Relaxed crystal structures

NaSrAu2In2 (Pmn21), relaxed in r2SCAN:
{"group": "Pmn2_1", "cell": {"a": 4.568, "b": 7.678, "c": 8.501}, "sites": [["Sr", "2a", 0, 0.7784, 0.1831], ["Na", "2a", 0, 0.2773, 0.3353], ["Au", "2a", 0, 0.0303, 0.8859], ["Au", "2a", 0, 0.5273, 0.6466], ["In", "2a", 0, 0.8897, 0.5814], ["In", "2a", 0, 0.3978, 0.9573]]}

Sr8CaAu6 (R-3), no spin, relaxed in r2SCAN:
{"group": "R-3", "cell": {"a": 9.621, "c": 18.423}, "sites": [["Ca", "3a", 0, 0, 0], ["Sr", "6c", 0, 0, 0.1994], ["Sr", "18f", 0.0143, 0.2657, 0.5936], ["Au", "18f", 0.0284, 0.6112, 0.5687]]}

SrAu2Ge2 (I4/mmm), relaxed in LDA:
{"group": "I4/mmm", "cell": {"a": 4.462, "c": 10.211}, "sites": [["Sr", "2a", 0, 0, 0], ["Au", "4d", 0, 0.5, 0.25], ["Ge", "4e", 0, 0, 0.3789]]}

SrAu2 (Imma), relaxed in LDA:
{"group": "Imma", "cell": {"a": 4.664, "b": 7.285, "c": 8.085}, "sites": [["Sr", "4e", 0, 0.25, 0.0435], ["Au", "8h", 0, 0.0494, 0.6622]]}
